Relaxed structures from a DFT study of these cases:
- a Ga vacancy near the interface of amorphous Al2O3 on amorphous InGaZnO4
- a Ga vacancy with added H near the interface of amorphous Al2O3 on amorphous InGaZnO4

They can include metastable forms and reference structures, such as a clean host or a free molecule. Learned potentials proposed many of the starting structures, and made any amorphous part.

A periodic cell (Al52Ga19In20O158Zn20, charge -1), relaxed in r2SCAN:
269
Lattice="11 0 0 0 11 0 0 0 25.6374" pbc="T T T"
O 7.585 9.472 0.226
Ga 8.3 3.725 0.318
O 0.293 9.908 0.255
In 2.575 3.93 0.496
Zn 6.922 0.234 0.669
Zn 3.566 0.519 0.685
O 5.725 7.174 0.669
Ga 5.701 5.285 1.086
O 8.976 5.305 1.083
In 3.591 7.495 1.085
O 1.398 7.7 1.128
In 9.42 9.076 1.064
O 5.867 3.208 1.188
In 10.954 6.128 1.161
O 3.847 5.367 1.311
O 3.092 2.185 1.638
O 9.085 2.641 1.622
O 3.369 9.783 1.595
Zn 10.989 2.878 1.655
O 0.416 0.958 1.752
Zn 1.492 9.613 1.85
O 0.941 4.46 2.176
O 5.83 0.275 2.334
O 9.65 7.503 2.526
O 8.832 10.551 2.512
Ga 5.834 2.095 2.593
O 6.405 5.521 2.875
Zn 8.446 5.77 2.943
Ga 10.408 0.267 3.112
O 4.313 7.649 3.094
Ga 2.856 1.996 3.435
Zn 8.88 2.825 3.534
O 0.43 9.687 3.503
In 4.303 9.843 3.5
O 1.08 6.695 3.712
O 7.186 2.045 3.857
O 4.609 2.651 3.899
Zn 5.004 4.659 3.997
Ga 1.353 4.846 3.974
Ga 10.735 7.939 3.967
O 2.917 0.327 4.138
O 9.367 4.527 4.232
In 7.42 10.89 4.181
O 1.627 2.972 4.341
Zn 2.894 7.101 4.306
In 6.04 7.285 4.327
O 6.087 9.34 4.396
O 10.121 1.414 4.517
O 3.22 5.156 4.597
Zn 1.647 10.122 5.044
O 7.915 6.858 5.078
O 3.044 8.82 5.129
Ga 5.696 2.378 5.534
O 6.179 4.183 5.549
O 8.738 10.045 5.599
Zn 0.142 2.908 5.67
O 10.601 8.085 5.747
O 6.482 0.801 5.942
O 0.848 4.872 5.882
In 8.356 4.953 5.976
O 5.045 6.805 6.154
In 2.785 4.058 6.428
In 9.837 0.491 6.565
O 4.103 2.339 6.607
Zn 0.317 6.525 6.715
In 8.676 8.196 6.704
O 0.89 10.696 6.738
O 9.716 2.598 7.018
In 3.804 8.198 7.038
Zn 2.692 0.878 7.1
O 1.491 2.532 7.194
Zn 5.75 5.387 7.312
O 4.138 10.323 7.328
O 9.457 6.233 7.398
O 1.767 7.632 7.465
In 6.356 10.723 7.696
O 7.466 4.404 7.785
Ga 0.895 9.188 7.905
O 7.064 8.734 7.98
O 4.068 4.51 8.091
O 8.409 0.387 8.151
In 8.071 2.523 8.513
O 6.065 1.846 8.621
Ga 4.385 2.609 8.557
O 10.179 8.977 8.579
In 0.231 3.022 8.824
Zn 8.56 5.486 9.046
O 3.266 1.135 9.081
O 4.151 8.283 9.155
Ga 3.86 10.222 9.226
O 6.028 6.074 9.26
O 1.949 9.753 9.345
O 10.912 1.048 9.428
O 9.427 3.752 9.662
O 5.646 10.409 9.824
Ga 4.599 5.164 9.935
In 6.192 8.088 9.867
O 1.667 3.919 10.008
In 9.295 10.934 10.006
Zn 1.588 0.469 10.121
Ga 10.204 7.938 10.155
O 8.649 6.949 10.297
O 4.486 3.337 10.369
Zn 2.588 8.036 10.496
Zn 6.059 1.253 10.566
O 8.008 1.516 10.58
O 0.762 7.094 10.555
O 3.254 6.159 10.873
Ga 2.833 3 11.216
O 9.745 9.405 11.268
O 2.059 1.415 11.659
In 9.13 2.825 11.749
In 1.169 5.303 11.65
O 4.539 6.054 11.693
O 3.238 9.514 11.708
O 6.109 8.518 11.915
Zn 8.361 6.389 12.125
O 5.13 1.154 12.213
O 10.885 3.665 12.277
Zn 5.017 10.177 12.277
O 8.097 4.588 12.373
O 2.677 4.105 12.642
O 10.062 1.022 12.743
Ga 0.89 1.247 13.048
Ga 9.809 9.152 13.111
O 8.432 7.846 13.345
O 0.468 8.428 13.319
Ga 2.303 9.146 13.255
Zn 4.148 5.028 13.386
Ga 5.806 2.098 13.596
O 0.445 5.642 13.63
O 2.678 7.332 13.646
O 7.686 2.233 13.675
Ga 6.687 8.433 13.684
O 5.775 3.942 13.826
O 1.578 10.783 13.914
Al 7.662 4.082 14.013
O 6.249 10.191 14.027
Al 0.02 4.001 14.075
O 0.887 2.476 14.364
Al 0.879 7.086 14.47
O 9.502 10.06 14.66
In 9.251 1.174 14.789
O 9.379 3.732 14.835
O 7.493 5.598 15.001
O 3.218 9.298 15.099
O 5.815 7.619 15.187
O 5.271 1.504 15.311
O 4.089 5.771 15.282
Al 3.494 7.532 15.326
O 10.329 7.286 15.48
Al 2.007 10.466 15.631
Al 6.147 10.966 15.598
O 3.041 3.441 15.821
Al 5.816 5.783 15.759
Al 8.786 6.516 15.907
O 1.898 6.781 15.925
Al 9.925 8.968 16.003
Al 1.384 2.531 16.089
O 0.629 4.268 16.066
Al 2.394 5.066 16.123
O 7.758 0.432 16.184
O 2.259 1.028 16.318
Al 4.58 2.805 16.378
O 8.288 8.219 16.369
O 0.543 9.674 16.368
O 10.52 1.895 16.54
Al 9.804 3.605 16.68
O 5.752 4.146 16.656
O 5.578 9.772 16.77
Al 6.59 8.242 16.88
O 8.958 5.213 17.141
O 8.062 2.884 17.262
O 3.949 7.682 17.275
O 6.612 6.4 17.364
Al 7.269 4.437 17.551
O 2.772 10.201 17.721
Al 7.877 1.212 17.761
Al 4.228 9.321 17.811
O 4.313 1.993 17.914
O 2.531 5.19 17.895
Al 2.651 1.088 18.141
O 1.539 2.607 18.068
Al 1.016 9.61 18.084
Al 2.713 6.889 18.299
O 10.317 3.554 18.51
O 6.484 0.565 18.648
Al 10.871 1.809 18.601
O 1.389 7.985 18.61
O 10.214 9.128 18.574
O 9.3 0.841 18.75
Al 1.149 4.317 18.676
O 6.766 8.532 18.684
O 0.875 0.232 18.829
O 0.131 5.78 18.922
Al 7.208 6.817 19.12
Al 9.455 5.083 19.211
O 7.47 4.783 19.294
O 8.946 6.865 19.347
Al 10.7 7.477 19.287
Al 5.131 1.554 19.457
O 4.569 9.369 19.622
Al 9.479 10.331 19.645
Al 6.39 9.995 19.767
O 3.357 0.936 19.881
O 3.461 6.755 19.926
O 5.961 6.42 20.344
O 0.438 1.939 20.442
O 1.877 4.251 20.369
O 6.007 2.832 20.452
O 7.994 10.19 20.507
Al 0.966 0.227 20.712
Al 4.84 7.786 20.72
Al 6.175 4.655 20.767
O 5.575 0.382 20.878
O 9.768 4.729 20.943
O 2.08 9.796 20.861
Al 3.772 10.514 20.925
Al 2.958 5.495 21.046
O 0.101 7.509 21.024
O 10.438 10.398 21.088
Al 1.295 3.002 21.487
O 6.195 8.797 21.464
O 4.387 4.594 21.633
Al 6.603 1.679 21.811
Al 0.057 5.801 21.804
Al 1.673 8.192 21.768
O 3.614 8.232 22.008
Al 7.595 9.623 22.127
O 1.826 6.289 22.15
O 8.275 2.345 22.251
O 7.201 4.864 22.297
Al 8.888 4.198 22.392
O 0.999 0.499 22.537
O 2.7 2.468 22.509
O 0.42 3.969 22.644
O 3.875 10.939 22.753
Al 4.152 3.388 22.913
Al 10.614 10.254 22.871
O 6.998 0.11 23.011
O 9.062 9.081 22.99
O 5.621 2.415 23.126
O 9.796 5.943 23.098
Al 2.477 0.86 23.308
O 0.781 8.88 23.282
O 5.036 6.434 23.631
Al 4.153 7.903 23.633
Al 6.589 5.751 23.714
Al 5.357 10.824 23.732
Al 9.284 7.467 23.762
Al 8.704 1.712 23.869
O 10.003 0.527 24.198
O 9.315 3.534 24.215
O 7.59 7.158 24.201
Al 0.099 3.928 24.339
O 5.368 9.12 24.255
O 4.066 3.477 24.687
O 2.84 8.043 24.771
O 2.159 0.529 24.971
Al 5.719 2.647 25.022
Al 1.056 8.395 25.014
O 6.695 4.59 25.097
O 5.198 0.808 25.218
O 7.507 1.943 25.183
O 1.002 5.142 25.213
O 10.275 7.667 25.229
Al 6.565 8.213 25.206
O 0.59 2.571 25.356
Al 0.454 0.737 25.515

A periodic cell (Al52Ga19In20O158Zn20, charge -1), relaxed in r2SCAN:
269
Lattice="11 0 0 0 11 0 0 0 25.6374" pbc="T T T"
O 7.581 9.471 0.225
Ga 8.3 3.739 0.314
O 0.289 9.91 0.257
In 2.573 3.93 0.49
Zn 6.925 0.237 0.667
Zn 3.561 0.514 0.666
O 5.721 7.185 0.688
Ga 5.696 5.291 1.089
O 8.965 5.315 1.103
In 3.577 7.493 1.088
O 1.387 7.7 1.131
In 9.413 9.072 1.071
O 5.852 3.206 1.192
In 10.945 6.129 1.161
O 3.84 5.369 1.308
O 3.089 2.183 1.631
O 9.071 2.65 1.621
Zn 10.975 2.88 1.644
O 3.355 9.78 1.578
O 0.404 0.962 1.752
Zn 1.478 9.613 1.859
O 0.921 4.457 2.189
O 5.82 0.268 2.333
O 8.813 10.563 2.499
Ga 5.812 2.089 2.594
O 9.655 7.511 2.55
O 6.387 5.521 2.886
Zn 8.442 5.784 2.969
Ga 10.39 0.269 3.111
O 4.278 7.659 3.11
Ga 2.841 1.983 3.422
Zn 8.85 2.829 3.527
O 0.419 9.695 3.517
In 4.283 9.838 3.481
O 1.087 6.702 3.736
O 7.161 2.037 3.865
O 4.592 2.628 3.918
Zn 4.992 4.643 3.995
Ga 1.334 4.852 3.98
Ga 10.745 7.945 3.995
O 2.891 0.306 4.101
In 7.397 10.882 4.181
O 9.341 4.516 4.256
In 6.021 7.286 4.328
O 1.639 2.967 4.364
Zn 2.903 7.088 4.367
O 6.051 9.345 4.414
O 10.102 1.426 4.512
O 3.205 5.134 4.58
O 7.903 6.846 5.064
Zn 1.627 10.162 5.066
O 2.994 8.824 5.18
O 8.773 10.018 5.526
Ga 5.694 2.351 5.55
O 6.154 4.169 5.561
Zn 0.108 2.886 5.665
O 10.63 8.056 5.788
O 0.828 4.847 5.897
O 6.523 0.799 5.986
In 8.324 4.944 5.996
O 4.992 6.811 6.133
In 2.756 3.925 6.342
In 9.77 0.492 6.55
O 4.127 2.267 6.657
In 8.658 8.201 6.673
Zn 0.307 6.489 6.769
O 0.823 10.684 6.752
O 9.697 2.588 7.039
In 3.85 8.288 7.041
O 1.479 2.428 7.177
Zn 2.716 0.801 7.254
Zn 5.685 5.356 7.289
O 9.423 6.232 7.414
O 4.112 10.336 7.492
O 1.732 7.627 7.649
O 7.429 4.395 7.81
O 6.97 8.723 7.846
In 6.271 10.74 7.762
Ga 0.791 9.229 7.926
O 3.955 4.483 7.983
O 8.384 0.376 8.165
In 8.039 2.512 8.541
Ga 4.367 2.579 8.613
O 10.049 8.991 8.552
O 6.043 1.795 8.713
In 0.237 2.983 8.805
Zn 8.559 5.461 9.056
O 4.118 8.253 9.149
O 3.3 1.081 9.215
O 5.814 6.025 9.229
O 1.831 9.687 9.425
O 10.938 1.042 9.501
Ga 3.83 10.096 9.619
O 9.434 3.756 9.658
Ga 4.241 5.249 9.731
Zn 2.212 7.619 9.733
In 6.201 8.013 9.727
O 5.743 10.287 9.945
O 1.661 3.872 9.985
In 9.308 10.934 10.013
Ga 9.948 7.92 10.111
Zn 1.621 0.474 10.204
O 8.307 7.043 10.197
O 4.45 3.464 10.315
O 0.409 6.905 10.377
Zn 6.109 1.162 10.645
O 8.034 1.512 10.601
O 3.063 6.203 10.714
Ga 2.888 3.084 11.275
O 9.756 9.388 11.271
In 1.098 5.285 11.569
O 3.351 9.87 11.628
O 2.121 1.503 11.704
In 9.197 2.833 11.732
O 5.828 7.999 11.954
Zn 7.922 6.395 12.062
O 5.134 1.463 12.257
O 10.991 3.608 12.303
O 5.874 6.53 12.314
O 8.286 4.605 12.376
O 2.829 4.336 12.593
O 10.07 1.041 12.73
Zn 3.919 5.926 12.656
Zn 4.717 10.624 12.672
Ga 0.89 1.3 13.017
Ga 2.356 9.134 13.125
Ga 9.827 9.104 13.117
O 8.315 7.956 13.204
O 3.237 7.529 13.404
O 0.534 8.351 13.363
O 0.466 5.671 13.611
Ga 5.861 2.345 13.659
O 7.73 2.291 13.665
Ga 6.596 8.411 13.717
O 1.556 10.758 13.79
O 5.962 4.156 13.945
Al 7.866 4.147 14.018
O 6.135 10.203 13.954
Al 0.104 4.017 14.102
O 0.955 2.476 14.37
Al 0.602 7.062 14.614
O 9.523 10.071 14.633
In 9.28 1.2 14.774
O 9.461 3.712 14.841
O 7.586 5.645 15.009
O 3.189 9.337 15.049
O 4.033 5.775 15.221
Al 3.621 7.571 15.23
O 5.741 7.582 15.163
O 5.293 1.561 15.285
Al 5.754 5.446 15.254
Al 1.944 10.477 15.522
O 10.173 7.323 15.619
Al 6.145 10.998 15.572
O 1.938 6.865 15.708
O 3.064 3.435 15.842
O 0.679 4.304 16.015
Al 2.482 5.121 16.003
O 7.758 0.46 16.143
Al 1.435 2.551 16.091
Al 9.831 9.054 16.078
Al 8.588 6.602 16.15
O 2.251 1 16.287
O 8.156 8.386 16.344
O 0.518 9.703 16.33
Al 4.585 2.819 16.407
O 10.537 1.909 16.533
O 5.737 4.181 16.634
Al 9.819 3.615 16.683
O 5.547 9.801 16.72
Al 6.462 8.189 16.867
O 8.046 2.922 17.238
O 9.017 5.199 17.191
O 4.002 7.718 17.268
O 6.865 6.429 17.365
Al 7.253 4.511 17.528
Al 7.87 1.246 17.734
O 2.515 5.264 17.801
Al 4.234 9.362 17.816
O 2.775 10.218 17.76
O 4.32 1.978 17.913
O 1.567 2.612 18.044
Al 1.033 9.627 18.035
Al 2.654 1.078 18.125
Al 2.764 6.922 18.286
O 10.354 3.557 18.498
O 1.398 7.993 18.548
O 10.2 9.137 18.497
O 6.486 0.579 18.63
Al 10.884 1.817 18.583
Al 1.18 4.346 18.623
O 9.295 0.856 18.719
O 6.692 8.54 18.679
O 0.858 0.232 18.816
O 0.149 5.786 18.927
Al 7.237 6.856 19.132
Al 9.464 5.087 19.182
O 7.475 4.783 19.3
O 8.973 6.893 19.34
Al 10.724 7.487 19.254
Al 5.134 1.565 19.461
O 4.56 9.398 19.634
Al 9.486 10.341 19.607
Al 6.387 10.014 19.753
O 3.351 0.957 19.885
O 3.479 6.767 19.913
O 1.913 4.256 20.325
O 5.979 6.438 20.343
O 0.45 1.945 20.426
O 6.003 2.845 20.453
O 8.002 10.175 20.475
Al 0.968 0.232 20.697
Al 4.854 7.804 20.715
Al 6.198 4.67 20.752
O 5.587 0.398 20.871
O 9.768 4.744 20.925
O 2.084 9.803 20.859
Al 3.768 10.533 20.919
Al 2.968 5.505 21.031
O 0.117 7.54 20.993
O 10.438 10.399 21.061
Al 1.308 3.022 21.454
O 6.195 8.813 21.472
O 4.394 4.614 21.635
Al 6.606 1.697 21.808
Al 0.05 5.827 21.769
Al 1.68 8.202 21.761
O 3.616 8.223 22.008
O 1.819 6.291 22.124
Al 7.603 9.637 22.109
O 8.28 2.357 22.246
O 7.209 4.873 22.298
Al 8.898 4.21 22.378
O 0.996 0.497 22.524
O 2.699 2.48 22.497
O 0.42 3.972 22.623
O 3.877 10.95 22.746
Al 4.154 3.398 22.905
Al 10.615 10.256 22.851
O 7.005 0.119 23.002
O 9.064 9.089 22.978
O 5.623 2.425 23.125
O 9.803 5.964 23.077
Al 2.472 0.87 23.295
O 0.777 8.88 23.277
Al 4.149 7.904 23.635
Al 6.593 5.753 23.715
O 5.04 6.44 23.658
Al 5.362 10.826 23.722
Al 9.283 7.478 23.757
Al 8.704 1.721 23.864
O 10.003 0.533 24.189
O 9.317 3.549 24.212
O 7.592 7.16 24.206
Al 0.106 3.929 24.321
O 5.362 9.125 24.258
O 4.063 3.479 24.682
O 2.832 8.039 24.77
O 2.152 0.535 24.958
Al 5.716 2.648 25.021
Al 1.05 8.399 25.013
O 6.693 4.596 25.106
O 5.201 0.809 25.213
O 7.507 1.952 25.179
O 0.998 5.141 25.215
O 10.268 7.669 25.23
Al 6.557 8.212 25.206
O 0.586 2.574 25.352
Al 0.448 0.738 25.508

A periodic cell (Al52Ga19In20O158Zn20, charge -1), relaxed in r2SCAN:
269
Lattice="11 0 0 0 11 0 0 0 25.6374" pbc="T T T"
O 7.587 9.497 0.239
Ga 8.284 3.74 0.306
O 0.29 9.927 0.257
In 2.569 3.941 0.507
Zn 6.869 0.246 0.636
O 5.718 7.178 0.645
Zn 3.623 0.513 0.715
O 8.975 5.322 1.046
Ga 5.692 5.294 1.097
In 10.954 6.142 1.147
In 3.588 7.52 1.086
O 1.394 7.711 1.114
In 9.418 9.097 1.104
O 5.875 3.231 1.178
O 3.837 5.394 1.303
O 3.083 2.196 1.628
O 9.052 2.657 1.605
O 3.344 9.753 1.578
Zn 10.952 2.882 1.654
O 0.407 0.972 1.756
Zn 1.481 9.619 1.863
O 5.593 0.311 2.146
O 0.907 4.459 2.158
O 9.659 7.494 2.534
Ga 5.781 2.076 2.559
O 8.844 10.52 2.598
O 6.413 5.55 2.876
Zn 8.454 5.754 2.911
Ga 10.425 0.287 3.142
O 4.369 7.7 3.088
Ga 2.858 1.983 3.424
Zn 8.806 2.807 3.521
O 0.433 9.687 3.515
In 4.351 9.885 3.456
O 1.119 6.707 3.663
O 7.136 1.933 3.806
O 4.604 2.656 3.882
Ga 1.336 4.854 3.942
Zn 5.029 4.673 4.027
Ga 10.762 7.917 3.972
O 2.905 0.302 4.123
O 9.278 4.512 4.23
O 1.627 2.968 4.319
Zn 2.946 7.088 4.278
In 6.104 7.351 4.301
O 6.169 9.428 4.343
In 7.608 10.91 4.397
O 10.042 1.456 4.481
O 3.21 5.15 4.516
O 7.959 6.931 5.094
O 3.063 8.79 5.145
Zn 1.647 10.069 5.054
Ga 5.705 2.337 5.519
O 6.2 4.139 5.538
Zn 0.034 2.826 5.589
O 0.792 4.845 5.826
O 10.695 8.046 5.756
O 8.905 10.108 5.822
In 8.269 4.994 5.968
O 6.621 0.859 6.055
O 5.092 6.764 6.084
In 2.728 3.941 6.268
O 4.079 2.24 6.494
Zn 0.348 6.485 6.732
In 8.746 8.204 6.758
O 0.993 10.613 6.805
In 9.945 0.409 7.049
Zn 2.724 0.851 7.003
In 3.956 8.22 6.975
O 1.406 2.447 7.074
O 9.667 2.533 7.081
O 4.183 10.336 7.305
Zn 5.604 5.323 7.387
O 9.472 6.213 7.39
O 1.848 7.578 7.638
O 7.439 4.433 7.808
In 6.349 10.797 7.818
O 3.898 4.45 7.898
O 7.001 8.763 7.918
Ga 0.938 9.162 8.005
O 8.342 0.35 8.461
In 8.009 2.543 8.539
Ga 4.298 2.716 8.483
O 10.182 8.886 8.502
O 5.986 1.927 8.559
In 0.219 3.011 8.711
O 3.205 1.195 8.987
Zn 8.588 5.469 9.019
O 4.176 8.311 9.094
O 10.83 0.943 9.208
O 5.83 6.049 9.225
Ga 3.805 10.224 9.171
O 1.967 9.747 9.496
Zn 2.409 7.378 9.63
O 9.491 3.779 9.661
In 6.257 8.018 9.766
O 5.454 10.593 9.936
Zn 1.547 0.618 9.956
O 1.639 3.676 10.041
Ga 10.009 7.844 10.079
O 8.382 6.943 10.231
O 0.505 6.854 10.331
In 9.257 0.123 10.406
O 4.542 3.357 10.36
Zn 5.879 1.577 10.549
Ga 4.738 5.326 10.505
O 7.856 1.749 10.651
O 3.078 6.051 10.767
Ga 2.932 2.931 11.23
O 9.69 9.276 11.256
In 1.257 5.212 11.533
O 2.195 1.283 11.627
In 9.203 2.949 11.69
O 6.4 8.706 11.718
O 5.718 5.735 12.015
Zn 7.626 6.256 12
Zn 5.342 10.279 12.082
O 10.074 0.921 12.254
O 5.189 1.183 12.303
O 0.126 3.368 12.348
O 3.687 8.864 12.458
O 8.348 4.577 12.558
O 2.868 4.069 12.669
Ga 0.802 1.391 12.819
Ga 9.636 8.862 13.043
Zn 4.526 4.857 13.289
O 0.52 8.274 13.298
Ga 2.108 9.273 13.335
O 0.294 5.579 13.416
O 8.242 7.655 13.384
O 4.343 7.894 13.386
Ga 6.43 8.325 13.596
Ga 6.032 1.916 13.71
O 7.915 2.109 13.8
O 1.426 10.867 13.857
O 5.957 3.717 14.034
Al 0.011 3.954 14.106
Al 7.774 4.02 14.12
O 6.314 10.124 14.07
Al 0.589 6.913 14.442
O 0.492 2.179 14.458
O 9.544 9.965 14.511
In 9.444 1.073 14.845
O 9.411 3.813 14.978
O 7.46 5.539 15.102
O 2.91 9.192 15.068
O 4.202 5.723 15.178
Al 3.761 7.59 15.244
O 2.092 6.725 15.259
O 5.42 1.402 15.425
O 5.803 7.592 15.352
O 10.27 7.236 15.546
Al 1.855 10.496 15.617
O 3.12 3.353 15.74
Al 6.277 10.865 15.651
O 0.826 4.294 15.764
Al 2.547 5.048 15.873
Al 5.834 5.74 15.852
Al 8.706 6.477 15.98
Al 9.839 8.977 15.967
Al 1.392 2.547 16.065
O 7.912 0.287 16.263
O 2.208 1.023 16.304
Al 4.643 2.743 16.372
O 8.276 8.209 16.424
O 0.397 9.751 16.395
O 10.483 1.92 16.669
Al 9.634 3.532 16.776
O 5.693 4.148 16.798
O 5.559 9.739 16.803
Al 6.585 8.22 16.953
O 8.92 5.192 17.235
O 3.882 7.697 17.211
O 7.979 2.854 17.32
O 6.625 6.38 17.457
Al 7.214 4.428 17.667
O 2.447 5.291 17.672
O 2.727 10.198 17.692
Al 7.89 1.162 17.803
Al 4.184 9.326 17.819
O 4.291 1.955 17.909
O 1.553 2.664 18.021
Al 2.629 1.093 18.134
Al 0.971 9.636 18.099
Al 2.715 6.899 18.294
O 10.325 3.587 18.515
O 1.365 7.978 18.511
O 6.47 0.541 18.647
Al 10.876 1.839 18.622
Al 1.179 4.366 18.623
O 6.768 8.526 18.736
O 10.224 9.155 18.665
O 0.882 0.274 18.827
O 9.298 0.879 18.828
O 0.142 5.8 18.921
Al 9.47 5.101 19.242
Al 7.221 6.822 19.196
Al 10.703 7.494 19.305
O 7.481 4.781 19.384
O 8.958 6.876 19.387
Al 5.111 1.544 19.457
O 4.544 9.362 19.614
Al 9.473 10.361 19.703
Al 6.375 9.996 19.794
O 3.327 0.932 19.881
O 3.466 6.75 19.892
O 1.928 4.276 20.306
O 0.466 1.976 20.439
O 5.989 2.829 20.438
O 5.95 6.424 20.381
O 7.979 10.205 20.53
Al 0.975 0.257 20.729
Al 4.84 7.796 20.73
Al 6.161 4.651 20.802
O 2.055 9.792 20.839
O 5.55 0.382 20.872
Al 3.747 10.512 20.927
O 9.793 4.734 20.964
Al 2.969 5.515 21.046
O 0.121 7.519 21.028
O 10.437 10.451 21.125
Al 1.336 3.045 21.463
O 6.184 8.816 21.463
O 4.387 4.606 21.627
Al 6.596 1.686 21.809
Al 0.07 5.815 21.836
Al 1.667 8.213 21.788
O 3.608 8.248 21.997
O 1.844 6.308 22.146
Al 7.588 9.632 22.147
O 8.27 2.353 22.237
O 7.201 4.88 22.308
Al 8.875 4.206 22.393
O 1.022 0.514 22.546
O 2.718 2.483 22.491
O 0.488 4.017 22.637
O 3.858 10.939 22.74
Al 4.152 3.413 22.919
Al 10.619 10.284 22.897
O 6.979 0.123 22.996
O 9.061 9.099 22.996
O 5.628 2.46 23.104
O 9.801 5.971 23.107
Al 2.49 0.888 23.329
O 0.776 8.897 23.288
O 5.03 6.445 23.588
Al 4.15 7.912 23.631
Al 6.585 5.775 23.72
Al 5.342 10.827 23.71
Al 9.282 7.49 23.778
Al 8.716 1.737 23.862
O 10.008 0.548 24.194
O 9.331 3.548 24.18
O 7.583 7.185 24.195
O 5.37 9.13 24.249
Al 0.117 3.94 24.328
O 4.062 3.504 24.683
O 2.835 8.054 24.756
O 2.181 0.549 24.989
Al 5.719 2.674 25.004
Al 1.054 8.415 25.024
O 5.184 0.846 25.15
O 6.69 4.608 25.086
O 7.504 1.966 25.158
O 1.009 5.158 25.203
O 10.264 7.695 25.241
Al 6.569 8.237 25.215
O 0.587 2.583 25.35
Al 0.476 0.753 25.532
